Relaxed point defects in HfO2 (Pnma)

Each is one defect in a periodic cell, named by the atoms that it adds and removes. Nearby atoms may have rearranged, and its site needn't be the most stable one. Unless it was free, the lattice is the bulk crystal's, which may come from another functional.

Mn in place of one Hf atom (Hf83MnO168, charge -1, atomic moments summing to 3.9 μB), loosely relaxed in r2SCAN:
252
Lattice="-11.082 6.6335 6.4679 5.541 3.3168 12.9358 11.082 9.9503 0" pbc="T T T"
Hf 6.924 7.466 0.688
O 8.403 9.086 1.011
O 5.659 5.801 2.21
O 5.66 9.124 2.207
O 0.037 2.599 2.26
Hf -1.396 4.149 2.542
Hf 4.137 4.136 2.513
Hf 4.149 7.455 2.536
Hf 9.744 10.777 2.505
O 1.991 4.147 2.732
O 2 7.463 2.739
O 7.529 7.456 2.746
O 7.561 10.779 2.725
O -2.008 2.486 3.743
O -2.003 5.821 3.733
O 3.542 5.797 3.723
O 3.547 9.12 3.724
O 9.073 9.118 3.743
O 3.552 12.436 3.72
Hf 1.368 2.48 3.886
Hf -4.136 5.812 3.925
Hf 1.394 5.803 3.931
Hf 6.933 5.799 3.929
Hf 1.402 9.123 3.931
Hf 6.945 9.123 3.923
Hf 6.948 12.43 3.923
O 10.983 10.779 4.236
O -5.669 4.166 4.271
O -0.134 4.195 4.293
O -0.113 7.471 4.263
O 5.416 7.457 4.265
O -0.111 10.785 4.255
O 5.43 10.777 4.255
O 2.662 4.155 5.44
O 8.196 7.448 5.449
O -2.879 7.475 5.447
O 2.659 7.467 5.442
O -2.877 10.788 5.434
O 2.659 10.783 5.439
O 2.671 14.087 5.438
O -2.873 4.152 5.451
O 8.201 10.773 5.452
Hf -6.866 5.768 5.756
Hf -1.359 5.804 5.766
Hf 4.166 5.801 5.769
Hf -1.365 9.124 5.77
Hf 4.174 9.115 5.766
Hf 9.702 9.114 5.77
Hf -1.368 12.446 5.759
Hf 4.173 12.429 5.765
Hf 9.707 12.445 5.77
O 0.776 2.489 5.954
O -4.741 5.803 5.973
O 0.789 5.815 5.985
O 6.313 5.795 5.971
O -4.743 9.13 5.973
O 0.782 9.129 5.975
O 6.323 9.114 5.971
O 6.331 12.431 5.964
O 0.784 12.451 5.978
O 0.794 15.757 5.971
O -6.303 7.463 6.926
O -6.282 10.8 6.949
O -0.781 14.094 6.942
O 4.803 14.076 6.95
O -0.76 4.149 6.968
O 4.77 4.141 6.96
Mn -9.364 7.461 7.024
O -0.762 7.467 6.961
O 4.774 7.461 6.962
O -0.766 10.785 6.955
O 4.78 10.774 6.955
O 10.318 10.779 6.954
Hf 12.465 10.78 7.148
Hf 1.386 4.144 7.16
Hf -4.158 7.466 7.169
Hf 1.385 7.471 7.17
Hf 6.921 7.454 7.167
Hf -4.148 10.793 7.163
Hf 1.382 10.797 7.166
Hf 6.924 10.773 7.163
Hf 1.362 14.14 7.155
Hf 6.938 14.09 7.165
O 2.888 2.484 7.481
O -2.636 5.809 7.498
O 2.899 5.808 7.497
O -2.638 9.13 7.497
O 2.899 9.127 7.491
O 8.438 9.115 7.496
O -8.102 9.166 7.494
O -2.649 12.437 7.49
O 2.912 12.436 7.497
O 8.44 12.439 7.497
O 2.975 15.716 7.488
O -5.415 5.81 8.66
O 0.127 5.809 8.685
O 5.667 5.807 8.672
O -5.418 9.111 8.66
O 0.125 9.119 8.678
O 5.673 9.123 8.67
O 11.207 9.12 8.675
O 0.113 12.425 8.679
O 5.671 12.434 8.673
O 11.21 12.44 8.676
O 0.037 15.643 8.727
Hf 4.154 4.15 9.007
Hf -6.968 7.463 8.966
Hf -1.385 7.462 9.004
Hf 4.156 7.461 9.007
Hf -1.39 10.776 9.002
Hf 4.151 10.783 8.998
Hf 9.7 10.782 9
Hf -1.398 14.09 9.008
Hf 4.14 14.102 8.981
Hf 9.701 14.101 9.01
O -9.151 7.462 9.108
O 2.008 4.147 9.204
O -3.537 7.464 9.206
O 2.008 7.463 9.209
O 7.55 7.461 9.208
O -3.546 10.776 9.207
O 2.002 10.779 9.208
O 7.549 10.78 9.207
O 13.088 10.784 9.198
O 1.995 14.094 9.198
O 7.545 14.097 9.209
O -1.997 5.807 10.197
O 3.562 5.806 10.205
O -7.564 9.104 10.173
O -1.997 9.121 10.194
O 3.555 9.125 10.188
O 9.096 9.123 10.19
O -2.01 12.421 10.198
O 3.549 12.441 10.187
O 9.089 12.438 10.194
O 14.644 12.439 10.198
O 3.52 15.769 10.17
Hf -4.152 5.809 10.389
Hf 1.415 5.804 10.413
Hf 6.932 5.807 10.41
Hf -4.153 9.117 10.392
Hf 1.405 9.119 10.406
Hf 6.945 9.119 10.401
Hf 1.395 12.438 10.398
Hf 6.941 12.437 10.395
Hf 12.497 12.441 10.407
Hf 1.367 15.76 10.353
O 5.43 4.145 10.723
O -5.673 7.462 10.712
O -0.117 7.468 10.73
O 5.44 7.473 10.719
O -5.674 10.756 10.721
O -0.117 10.778 10.73
O 5.43 10.779 10.724
O 10.968 10.78 10.723
O 5.413 14.113 10.716
O 10.967 14.098 10.728
O -0.135 14.046 10.76
O 2.62 4.147 11.885
O -2.89 7.465 11.908
O 2.634 7.483 11.89
O 8.21 7.473 11.906
O -2.89 10.773 11.913
O 2.655 10.777 11.905
O 8.194 10.777 11.906
O 2.661 14.086 11.903
O 8.194 14.094 11.906
O 2.658 17.411 11.897
Hf -1.375 5.808 12.235
Hf -6.922 9.119 12.218
Hf -1.376 9.125 12.236
Hf 4.169 9.115 12.232
Hf 9.709 9.131 12.238
Hf -1.365 12.44 12.229
Hf 4.168 12.437 12.231
Hf 9.71 12.441 12.236
Hf 4.16 15.757 12.214
Hf 4.197 5.777 12.269
Hf 15.278 12.466 12.265
O 0.764 5.809 12.441
O 6.338 5.797 12.446
O -4.77 9.115 12.438
O 0.77 9.127 12.444
O 6.322 9.109 12.447
O 11.86 9.126 12.431
O 6.316 12.438 12.436
O 11.848 12.437 12.438
O 0.774 15.753 12.421
O 6.314 15.757 12.432
O 0.786 12.431 12.451
O 4.705 4.145 13.436
O -0.774 7.466 13.43
O 4.76 7.466 13.411
O -0.771 10.782 13.427
O 4.773 10.778 13.422
O 10.313 10.784 13.428
O -0.765 14.094 13.433
O 4.772 14.099 13.42
O 10.314 14.099 13.428
O 4.766 17.411 13.42
Hf 6.904 7.419 13.625
Hf -4.168 7.46 13.631
Hf 1.381 7.464 13.627
Hf -4.164 10.772 13.635
Hf 1.379 10.778 13.631
Hf 6.921 10.766 13.631
Hf 1.383 14.1 13.622
Hf 6.918 14.097 13.628
Hf 12.467 14.097 13.628
O 2.861 5.84 13.948
O 2.888 15.752 13.946
O -2.65 9.121 13.963
O 2.892 9.123 13.961
O 8.446 9.123 13.967
O -2.644 12.434 13.964
O 2.901 12.438 13.962
O 8.431 12.437 13.957
O 8.43 15.753 13.955
O -5.415 9.116 15.136
O 0.118 9.129 15.145
O 5.652 9.135 15.147
O 0.122 12.436 15.146
O 5.666 12.441 15.139
O 5.672 15.753 15.131
O 11.2 15.757 15.147
Hf -1.393 7.467 15.471
Hf -1.393 10.783 15.465
Hf 4.155 10.781 15.467
Hf -1.39 14.094 15.47
Hf 4.153 14.098 15.462
Hf 9.693 14.094 15.469
Hf 4.153 17.418 15.466
O 1.989 7.469 15.684
O -3.542 10.779 15.679
O 2.004 10.785 15.672
O 2.003 14.099 15.67
O 7.545 14.096 15.672
O 7.549 17.412 15.673
O 3.553 15.755 16.648
O -1.999 9.133 16.667
O -1.997 12.429 16.67
O 3.553 12.442 16.659
Hf -4.152 9.116 16.875
Hf 1.41 12.441 16.859
Hf 1.406 15.765 16.865
Hf 6.945 15.756 16.867
O -0.109 10.782 17.195
O -0.117 14.081 17.198
O 5.439 17.397 17.181
O -2.882 10.781 18.348
O 2.641 17.399 18.353
Hf -1.325 12.474 18.695

Mn in place of one Hf atom (Hf83MnO168, charge -2, atomic moments summing to 4.8 μB), relaxed in r2SCAN:
252
Lattice="-11.082 6.6335 6.4679 5.541 3.3168 12.9358 11.082 9.9503 0" pbc="T T T"
Hf 6.912 7.467 0.699
O 8.392 9.099 1.018
O 2.994 2.647 1.103
O 5.646 5.813 2.212
O 5.647 9.119 2.212
O 0.031 2.573 2.269
Hf 4.105 4.129 2.49
Hf 4.136 7.449 2.54
Hf 9.711 10.777 2.526
Hf -1.408 4.155 2.554
O 1.985 7.463 2.745
O 7.542 10.775 2.733
O 1.949 4.162 2.772
O 7.519 7.457 2.75
O -2.027 2.487 3.748
O -2.024 5.825 3.739
O 3.527 5.799 3.73
O 3.533 9.118 3.731
O 9.056 9.118 3.744
O 3.542 12.431 3.722
Hf 1.367 2.48 3.908
Hf -4.16 5.81 3.937
Hf 1.379 5.811 3.946
Hf 6.912 5.795 3.933
Hf 1.386 9.124 3.939
Hf 6.93 9.12 3.932
Hf 6.931 12.433 3.922
O -5.657 4.131 4.256
O -0.168 4.192 4.312
O -0.133 7.476 4.276
O 5.403 7.46 4.271
O -0.122 10.783 4.264
O 5.416 10.773 4.256
O 10.942 10.78 4.269
O 2.642 7.471 5.448
O -2.897 10.774 5.441
O 2.64 10.783 5.443
O 2.661 14.088 5.437
O -2.892 4.16 5.455
O 2.653 4.164 5.463
O -2.896 7.473 5.458
O 8.181 7.458 5.453
O 8.194 10.767 5.457
Hf -6.937 5.808 5.794
Hf -1.379 5.803 5.771
Hf 4.154 5.8 5.771
Hf -1.385 9.118 5.775
Hf 4.16 9.118 5.772
Hf 9.698 9.12 5.77
Hf -1.378 12.446 5.769
Hf 4.174 12.438 5.763
Hf 9.701 12.442 5.771
O 0.761 15.711 5.947
O 0.772 2.49 5.968
O -4.78 5.814 5.979
O 0.772 5.816 5.995
O 6.301 5.799 5.978
O -4.782 9.114 5.979
O 0.766 9.129 5.985
O 6.308 9.118 5.976
O 6.332 12.419 5.965
O 0.773 12.452 5.987
O -6.273 10.814 6.937
O 4.815 14.059 6.936
O -0.774 4.147 6.974
O 4.764 4.146 6.972
O -6.336 7.461 6.982
O -0.777 7.465 6.97
O 4.762 7.463 6.966
O -0.782 10.783 6.96
O 4.762 10.78 6.953
O 10.312 10.783 6.961
O -0.797 14.089 6.965
Mn -9.705 7.461 7.121
Hf 1.375 4.148 7.174
Hf -4.188 7.464 7.181
Hf 1.369 7.472 7.179
Hf 6.91 7.457 7.174
Hf -4.168 10.785 7.161
Hf 1.365 10.797 7.17
Hf 6.911 10.773 7.173
Hf 12.458 10.779 7.166
Hf 1.37 14.144 7.164
Hf 6.919 14.093 7.164
O 2.882 2.491 7.497
O -2.653 5.81 7.504
O 2.886 5.816 7.505
O -2.655 9.125 7.504
O 2.885 9.129 7.498
O 8.429 9.121 7.501
O -2.663 12.435 7.495
O 2.902 12.448 7.505
O 8.434 12.434 7.501
O 2.998 15.593 7.569
O -5.424 5.796 8.667
O 0.115 5.808 8.69
O 5.661 5.811 8.684
O -5.429 9.121 8.669
O 0.108 9.119 8.684
O 5.662 9.137 8.667
O 11.206 9.135 8.67
O 0.088 12.412 8.695
O 5.659 12.421 8.675
O 11.203 12.444 8.683
O 0.032 15.671 8.737
Hf 4.154 4.151 9.017
Hf -7.014 7.462 8.992
Hf -1.408 7.462 9.009
Hf 4.143 7.47 9.009
Hf -1.41 10.776 9.008
Hf 4.137 10.79 9.001
Hf 9.687 10.786 9.003
Hf -1.41 14.087 9.02
Hf 4.109 14.109 8.955
Hf 9.685 14.099 9.011
O 2.002 4.151 9.215
O -9.128 7.461 9.218
O -3.558 7.462 9.214
O 1.993 7.465 9.218
O 7.536 7.469 9.215
O -3.562 10.778 9.208
O 1.982 10.781 9.211
O 7.54 10.781 9.215
O 13.083 10.788 9.21
O 1.951 14.078 9.237
O 7.534 14.092 9.208
O -2.014 5.804 10.198
O 3.552 5.812 10.209
O -7.568 9.125 10.202
O -2.019 9.12 10.199
O 3.533 9.133 10.19
O 9.087 9.127 10.193
O -2.029 12.42 10.206
O 3.533 12.441 10.19
O 9.078 12.438 10.199
O 14.638 12.439 10.205
O 3.516 15.746 10.199
Hf -4.174 5.8 10.39
Hf 1.4 5.805 10.417
Hf 6.942 5.804 10.425
Hf -4.177 9.121 10.393
Hf 1.387 9.12 10.412
Hf 6.932 9.122 10.406
Hf 1.379 12.431 10.413
Hf 6.923 12.441 10.398
Hf 12.487 12.444 10.414
Hf 1.367 15.759 10.376
O 5.427 4.149 10.73
O -5.694 7.459 10.721
O -0.134 7.466 10.733
O 5.416 7.509 10.712
O -5.68 10.768 10.724
O -0.14 10.77 10.741
O 5.414 10.777 10.733
O 10.958 10.786 10.725
O 5.409 14.099 10.719
O 10.954 14.1 10.731
O -0.169 14.049 10.777
O 2.604 4.147 11.885
O -2.899 7.46 11.915
O 2.622 7.481 11.897
O 8.199 7.469 11.906
O -2.902 10.775 11.921
O 2.636 10.779 11.909
O 8.182 10.773 11.915
O 2.651 14.077 11.925
O 8.184 14.089 11.912
O 2.664 17.412 11.934
Hf -1.39 5.806 12.236
Hf -6.931 9.122 12.235
Hf -1.394 9.126 12.24
Hf 4.161 9.117 12.236
Hf 9.711 9.121 12.236
Hf -1.383 12.445 12.237
Hf 4.156 12.439 12.231
Hf 9.696 12.435 12.239
Hf 4.153 15.755 12.231
Hf 4.176 5.794 12.266
Hf 15.259 12.45 12.264
O 0.751 5.811 12.443
O 6.299 5.849 12.418
O -4.782 9.117 12.443
O 0.753 9.126 12.449
O 11.862 9.137 12.433
O 6.306 12.434 12.444
O 11.836 12.435 12.443
O 0.772 15.753 12.434
O 6.303 15.754 12.438
O 6.314 9.108 12.457
O 0.767 12.428 12.46
O 4.691 4.147 13.435
O -0.788 7.464 13.433
O 4.739 7.472 13.433
O -0.791 10.782 13.442
O 4.761 10.777 13.424
O 10.3 10.778 13.43
O -0.777 14.1 13.439
O 4.763 14.093 13.426
O 10.3 14.094 13.427
O 4.765 17.412 13.436
Hf 6.908 7.415 13.634
Hf -4.173 7.461 13.636
Hf 1.365 7.467 13.635
Hf -4.172 10.776 13.643
Hf 1.362 10.776 13.644
Hf 6.907 10.765 13.637
Hf 1.371 14.093 13.635
Hf 6.905 14.094 13.634
Hf 12.45 14.099 13.631
O 2.848 5.827 13.951
O -2.67 9.115 13.962
O 2.874 9.131 13.961
O 8.438 9.11 13.976
O -2.665 12.445 13.963
O 2.892 12.431 13.969
O 8.423 12.434 13.965
O 2.885 15.748 13.965
O 8.419 15.746 13.96
O 0.117 9.12 15.14
O 0.12 12.443 15.142
O 5.65 12.439 15.149
O 5.662 15.74 15.134
O 11.194 15.744 15.138
O -5.419 9.123 15.151
O 5.63 9.147 15.164
Hf -1.4 7.459 15.475
Hf -1.399 10.784 15.491
Hf 4.134 10.784 15.472
Hf -1.398 14.103 15.475
Hf 4.14 14.094 15.469
Hf 9.679 14.088 15.468
Hf 4.148 17.413 15.475
O 1.985 7.468 15.681
O -3.54 10.782 15.685
O 1.991 10.786 15.678
O 1.995 14.097 15.673
O 7.533 14.091 15.678
O 7.536 17.408 15.678
O -1.989 9.107 16.657
O 3.535 12.442 16.667
O -1.987 12.456 16.659
O 3.538 15.749 16.659
Hf -4.14 9.125 16.89
Hf 1.385 12.442 16.874
Hf 1.395 15.762 16.865
Hf 6.931 15.756 16.871
O -0.099 10.781 17.182
O -0.107 14.114 17.186
O 5.42 17.372 17.176
O -2.816 10.781 18.355
O 2.639 17.411 18.366
Hf -1.398 12.432 18.731

Mn in place of one Hf atom (Hf83MnO168, atomic moments summing to 2.9 μB), relaxed in r2SCAN:
252
Lattice="-11.082 6.6335 6.4679 5.541 3.3168 12.9358 11.082 9.9503 0" pbc="T T T"
Hf 6.923 7.46 0.685
O 8.39 9.059 0.996
O 5.665 5.791 2.21
O 5.663 9.132 2.208
O 0.043 2.599 2.259
Hf -1.392 4.145 2.534
Hf 4.154 7.475 2.536
Hf 9.758 10.78 2.519
Hf 4.189 4.169 2.567
O 2.038 4.118 2.682
O 2.009 7.46 2.737
O 7.528 7.458 2.744
O 7.572 10.783 2.721
O -2.001 2.489 3.743
O -1.989 5.814 3.728
O 3.549 5.809 3.727
O 3.552 9.129 3.726
O 9.078 9.119 3.744
O 3.549 12.452 3.74
Hf 1.382 2.473 3.88
Hf -4.116 5.811 3.913
Hf 1.399 5.791 3.92
Hf 6.956 5.806 3.935
Hf 1.409 9.123 3.926
Hf 6.947 9.126 3.921
Hf 6.951 12.432 3.933
O 10.982 10.776 4.25
O -5.679 4.193 4.278
O -0.109 4.198 4.278
O -0.094 7.456 4.251
O 5.422 7.462 4.262
O -0.101 10.793 4.255
O 5.44 10.783 4.259
O 2.667 4.151 5.421
O 8.205 7.448 5.442
O -2.863 7.476 5.44
O 2.672 7.474 5.445
O -2.87 10.806 5.435
O 2.67 10.787 5.439
O 8.195 10.791 5.447
O 2.653 14.149 5.449
O -2.863 4.143 5.451
Hf -6.829 5.785 5.7
Hf -1.347 5.803 5.764
Hf 4.174 5.809 5.773
Hf -1.357 9.132 5.772
Hf 4.181 9.12 5.77
Hf 9.714 9.119 5.77
Hf -1.367 12.446 5.761
Hf 4.164 12.438 5.784
Hf 9.712 12.444 5.773
O 0.784 2.486 5.951
O -4.718 5.795 5.962
O 0.801 5.817 5.979
O 6.321 5.804 5.971
O -4.718 9.14 5.96
O 0.788 9.131 5.967
O 6.333 9.119 5.972
O 0.791 12.462 5.969
O 6.31 12.458 5.979
O 0.819 15.878 6.024
O 4.776 4.139 6.948
Mn -9.325 7.46 6.894
O -6.255 7.463 6.896
O -0.762 14.118 6.919
O -0.749 4.148 6.963
O -0.755 7.469 6.955
O 4.781 7.465 6.962
O -6.342 10.748 6.971
O -0.754 10.792 6.954
O 4.792 10.777 6.963
O 10.321 10.776 6.957
O 4.747 14.125 6.974
Hf 1.392 4.144 7.146
Hf 12.472 10.78 7.142
Hf -4.136 7.467 7.156
Hf 1.392 7.477 7.163
Hf 6.93 7.458 7.161
Hf -4.152 10.78 7.168
Hf 1.395 10.8 7.161
Hf 6.934 10.784 7.159
Hf 6.938 14.104 7.172
Hf 1.357 14.152 7.152
O -8.177 5.981 7.409
O -8.178 8.941 7.407
O 2.898 2.485 7.477
O -2.629 5.805 7.495
O 2.911 5.804 7.496
O -2.629 9.14 7.493
O 2.906 9.134 7.492
O 8.448 9.111 7.494
O -2.639 12.448 7.49
O 2.901 12.427 7.485
O 8.438 12.447 7.495
O -5.408 5.796 8.66
O 0.126 5.813 8.681
O 5.667 5.805 8.663
O -5.411 9.126 8.658
O 0.136 9.122 8.672
O 5.67 9.103 8.685
O 11.203 9.11 8.687
O 0.134 12.449 8.658
O 5.677 12.441 8.678
O 11.205 12.43 8.675
O 0.043 15.639 8.726
Hf -6.978 7.462 8.937
Hf 4.149 4.144 8.99
Hf 4.162 7.444 9.007
Hf -1.371 7.46 9.002
Hf -1.382 10.778 8.997
Hf 4.159 10.762 9.001
Hf 9.709 10.772 9.007
Hf -1.395 14.096 8.999
Hf 4.193 14.068 9.037
Hf 9.705 14.097 9.005
O -9.157 7.461 9.138
O 2.001 4.143 9.191
O -3.525 7.466 9.196
O 2.015 7.46 9.202
O 7.55 7.458 9.201
O -3.536 10.78 9.206
O 2.015 10.778 9.209
O 7.555 10.774 9.202
O 13.089 10.778 9.192
O 2.041 14.12 9.152
O 7.552 14.097 9.215
O -1.989 5.807 10.196
O 3.553 5.792 10.196
O -7.543 9.105 10.153
O -1.984 9.123 10.188
O 3.572 9.108 10.193
O 9.091 9.106 10.206
O -1.994 12.428 10.187
O 3.557 12.426 10.197
O 9.099 12.432 10.196
O 14.631 12.443 10.192
O 3.542 15.767 10.153
Hf 1.383 15.767 10.347
Hf -4.139 5.817 10.389
Hf 1.409 5.801 10.403
Hf 6.938 5.801 10.386
Hf -4.138 9.112 10.388
Hf 1.415 9.116 10.4
Hf 6.947 9.116 10.394
Hf 1.401 12.447 10.383
Hf 6.96 12.429 10.403
Hf 12.486 12.439 10.397
O 5.43 4.141 10.706
O 5.457 7.409 10.746
O -5.661 7.461 10.702
O -0.107 7.473 10.726
O -5.652 10.769 10.736
O -0.101 10.793 10.715
O 5.442 10.773 10.723
O 10.976 10.767 10.726
O -0.114 14.042 10.743
O 5.434 14.101 10.738
O 10.969 14.097 10.723
O 2.615 4.143 11.88
O 8.19 7.408 11.913
O -2.885 7.465 11.899
O 2.641 7.477 11.885
O -2.883 10.78 11.901
O 2.676 10.763 11.914
O 8.198 10.777 11.901
O 2.675 14.091 11.891
O 8.205 14.089 11.91
O 2.67 17.413 11.892
Hf -1.37 5.805 12.235
Hf -6.914 9.114 12.21
Hf -1.367 9.121 12.227
Hf 4.173 9.109 12.238
Hf -1.348 12.443 12.217
Hf 4.179 12.432 12.245
Hf 9.714 12.44 12.241
Hf 4.17 15.76 12.212
Hf 4.178 5.766 12.256
Hf 9.698 9.12 12.25
Hf 15.26 12.476 12.253
O 0.765 5.807 12.436
O -4.762 9.113 12.43
O 0.78 9.129 12.435
O 6.327 9.097 12.437
O 11.836 9.096 12.447
O 0.806 12.43 12.439
O 6.324 12.432 12.439
O 11.846 12.435 12.434
O 0.784 15.753 12.418
O 6.324 15.757 12.434
O 6.36 5.675 12.491
O 4.652 4.143 13.442
O 4.785 7.437 13.392
O -0.768 7.467 13.425
O -0.757 10.783 13.407
O 4.785 10.77 13.428
O 10.314 10.778 13.431
O -0.75 14.096 13.42
O 4.785 14.104 13.425
O 10.318 14.101 13.433
O 4.772 17.412 13.416
Hf 6.9 7.403 13.617
Hf -4.163 7.461 13.626
Hf 1.385 7.463 13.623
Hf -4.16 10.774 13.615
Hf 1.39 10.778 13.626
Hf 6.932 10.759 13.628
Hf 1.397 14.1 13.615
Hf 6.932 14.09 13.625
Hf 12.465 14.094 13.628
O 2.851 5.861 13.937
O 8.433 9.128 13.948
O 2.894 15.75 13.94
O -2.638 9.126 13.951
O 2.909 9.1 13.965
O -2.626 12.433 13.955
O 2.912 12.441 13.963
O 8.439 12.433 13.961
O 8.439 15.76 13.958
O -5.415 9.114 15.128
O 0.134 9.139 15.132
O 5.672 9.112 15.13
O 0.142 12.431 15.131
O 5.674 12.443 15.141
O 5.668 15.778 15.147
O 11.198 15.764 15.159
Hf -1.39 10.785 15.432
Hf -1.388 7.468 15.462
Hf 4.17 10.781 15.469
Hf -1.384 14.093 15.455
Hf 4.164 14.107 15.464
Hf 9.701 14.106 15.476
Hf 4.156 17.429 15.465
O 1.987 7.465 15.69
O -3.544 10.779 15.653
O 2.019 10.785 15.67
O 2.013 14.107 15.674
O 7.551 14.104 15.671
O 7.551 17.417 15.669
O -1.992 9.136 16.633
O -1.991 12.427 16.634
O 3.569 12.446 16.659
O 3.57 15.769 16.65
Hf 1.429 12.445 16.845
Hf -4.145 9.123 16.853
Hf 1.413 15.767 16.877
Hf 6.947 15.76 16.862
O -0.123 10.785 17.198
O -0.125 14.052 17.2
O 5.455 17.463 17.211
O -2.858 10.778 18.257
O 2.625 17.381 18.345
Hf -1.287 12.453 18.635

V in place of one Hf atom (Hf31O64V, charge -3, atomic moments summing to 2 μB), loosely relaxed in r2SCAN:
96
Lattice="5.541 -6.6335 6.4679 -5.541 -6.6335 6.4679 5.541 -6.6335 -6.4679" pbc="T T T"
O 5.569 -7.562 -4.173
Hf 4.128 -9.121 -3.938
Hf 4.197 -5.803 -3.946
O 7.519 -9.123 -3.719
O 3.507 -7.469 -2.714
O 5.373 -9.18 -2.161
O 2.653 -9.158 -1.02
O 2.65 -5.803 -0.994
Hf 4.19 -10.768 -0.734
Hf 4.163 -7.462 -0.7
O 0.774 -10.795 -0.491
O 6.324 -10.78 -0.486
O 0.791 -7.473 -0.493
O 0.791 -4.134 -0.492
O 4.773 -12.438 0.463
O 10.168 -12.438 0.51
O 4.806 -9.101 0.488
O 4.772 -5.804 0.502
V 1.691 -12.438 0.561
Hf 6.905 -12.437 0.712
Hf 1.373 -9.188 0.693
Hf 6.931 -9.11 0.694
Hf 1.373 -5.804 0.709
Hf 1.374 -2.421 0.694
O 8.409 -14.159 1.027
O 8.411 -10.713 1.029
O 2.916 -7.492 1.037
O 2.918 -4.114 1.037
O 2.998 -14.151 1.066
O 2.997 -10.722 1.065
O 5.666 -14.068 2.196
O 5.666 -10.806 2.196
O 5.661 -7.457 2.223
O 0.131 -7.437 2.209
O 0.131 -4.167 2.21
O 0.028 -10.679 2.293
Hf 4.128 -15.748 2.501
Hf 4.06 -12.437 2.47
Hf -1.415 -9.121 2.529
Hf 4.129 -9.127 2.503
Hf -1.395 -5.803 2.521
Hf 4.161 -5.804 2.542
O 7.515 -15.764 2.746
O 7.565 -12.437 2.724
O 1.979 -9.118 2.747
O 7.515 -9.111 2.747
O 2.02 -5.803 2.729
O 1.93 -12.437 2.773
O 3.527 -14.088 3.714
O 3.526 -10.788 3.714
O -2.001 -7.464 3.695
O 3.546 -7.469 3.74
O -2.001 -4.144 3.697
O -2.034 -10.772 3.754
Hf 1.376 -14.09 3.913
Hf 6.917 -14.092 3.919
Hf 1.375 -10.784 3.913
Hf 6.917 -10.784 3.919
Hf 1.402 -7.453 3.944
Hf 1.405 -4.155 3.946
O 5.402 -15.722 4.253
O -0.158 -12.438 4.284
O 5.396 -12.437 4.261
O 5.4 -9.154 4.255
O -0.167 -9.06 4.305
O -0.118 -5.803 4.256
O -2.823 -5.805 5.314
O 2.643 -15.737 5.432
O -2.888 -9.081 5.448
O 2.643 -9.14 5.432
O 2.599 -5.801 5.417
O 2.671 -12.439 5.462
Hf 4.177 -14.098 5.739
Hf 4.177 -10.776 5.738
Hf -1.351 -7.475 5.732
Hf 4.188 -17.436 5.799
Hf -1.379 -10.778 5.768
Hf 4.188 -7.439 5.798
O 0.776 -14.08 5.957
O 0.776 -10.795 5.957
O 0.784 -7.46 5.981
O -4.768 -7.447 5.977
O 4.782 -12.437 6.949
O 4.772 -15.748 6.952
O -0.734 -9.138 6.955
O 4.772 -9.126 6.953
Hf 1.383 -12.437 7.163
Hf 1.391 -9.131 7.16
O 2.911 -14.097 7.492
O 2.91 -10.78 7.491
O 0.122 -10.785 8.69
O 1.99 -12.438 9.19
O -1.993 -10.771 10.207
Hf 1.403 -14.082 10.433
Hf 1.402 -10.795 10.432
O -0.135 -12.437 10.733

V in place of one Hf atom (Hf31O64V, charge -2, atomic moments summing to 2.7 μB), loosely relaxed in r2SCAN:
96
Lattice="5.541 -6.6335 6.4679 -5.541 -6.6335 6.4679 5.541 -6.6335 -6.4679" pbc="T T T"
O 5.563 -7.561 -4.173
Hf 4.129 -9.12 -3.932
Hf 4.202 -5.804 -3.942
O 7.517 -9.122 -3.717
O 3.509 -7.468 -2.712
O 5.38 -9.181 -2.162
O 2.655 -9.16 -1.021
O 2.652 -5.804 -0.994
Hf 4.19 -10.769 -0.728
Hf 4.161 -7.465 -0.694
O 0.773 -10.798 -0.491
O 6.323 -10.781 -0.485
O 0.79 -7.474 -0.486
O 0.79 -4.133 -0.487
O 4.771 -12.438 0.463
O 10.158 -12.437 0.505
O 4.804 -9.101 0.486
O 4.767 -5.804 0.498
V 1.69 -12.437 0.562
Hf 6.902 -12.437 0.713
Hf 1.371 -9.192 0.69
Hf 6.929 -9.112 0.692
Hf 1.369 -5.804 0.707
Hf 1.371 -2.415 0.69
O 8.397 -14.16 1.021
O 8.398 -10.714 1.02
O 2.908 -7.496 1.036
O 2.908 -4.112 1.035
O 2.995 -14.155 1.067
O 2.995 -10.719 1.067
O 5.667 -14.067 2.193
O 5.667 -10.807 2.192
O 5.662 -7.454 2.217
O 0.124 -7.439 2.21
O 0.124 -4.169 2.21
O 0.021 -10.68 2.295
Hf 4.128 -15.744 2.505
Hf 4.066 -12.437 2.479
Hf -1.412 -9.121 2.536
Hf 4.127 -9.131 2.505
Hf -1.392 -5.804 2.532
Hf 4.161 -5.804 2.544
O 7.517 -15.763 2.749
O 7.569 -12.437 2.728
O 7.517 -9.112 2.749
O 2.018 -5.803 2.732
O 1.932 -12.438 2.78
O 1.976 -9.119 2.751
O 3.532 -14.087 3.713
O 3.532 -10.787 3.714
O -2 -7.464 3.696
O 3.553 -7.469 3.734
O -1.999 -4.143 3.696
O -2.032 -10.773 3.756
Hf 1.383 -14.09 3.914
Hf 6.919 -14.093 3.919
Hf 1.382 -10.785 3.913
Hf 6.918 -10.782 3.918
Hf 1.409 -7.454 3.946
Hf 1.409 -4.154 3.947
O 5.413 -15.722 4.248
O 5.413 -9.153 4.248
O -0.147 -12.438 4.28
O 5.41 -12.437 4.256
O -0.161 -9.06 4.306
O -0.109 -5.804 4.256
O -2.814 -5.803 5.318
O 2.641 -15.738 5.425
O -2.886 -9.081 5.446
O 2.641 -9.136 5.425
O 2.595 -5.803 5.407
O 2.676 -12.438 5.463
Hf 4.174 -14.101 5.745
Hf 4.175 -10.774 5.745
Hf -1.351 -7.472 5.739
Hf 4.187 -17.435 5.803
Hf -1.38 -10.777 5.774
Hf 4.187 -7.439 5.803
O 0.775 -14.079 5.96
O 0.775 -10.796 5.96
O 0.782 -7.46 5.984
O -4.768 -7.443 5.977
O 4.767 -15.75 6.949
O 4.775 -12.437 6.949
O 4.767 -9.124 6.949
O -0.737 -9.139 6.954
Hf 1.378 -12.437 7.163
Hf 1.389 -9.129 7.159
O 2.896 -14.1 7.485
O 2.897 -10.775 7.484
O 0.12 -10.787 8.684
O 1.994 -12.437 9.191
O -1.988 -10.771 10.202
Hf 1.403 -14.082 10.428
Hf 1.403 -10.793 10.428
O -0.124 -12.437 10.726
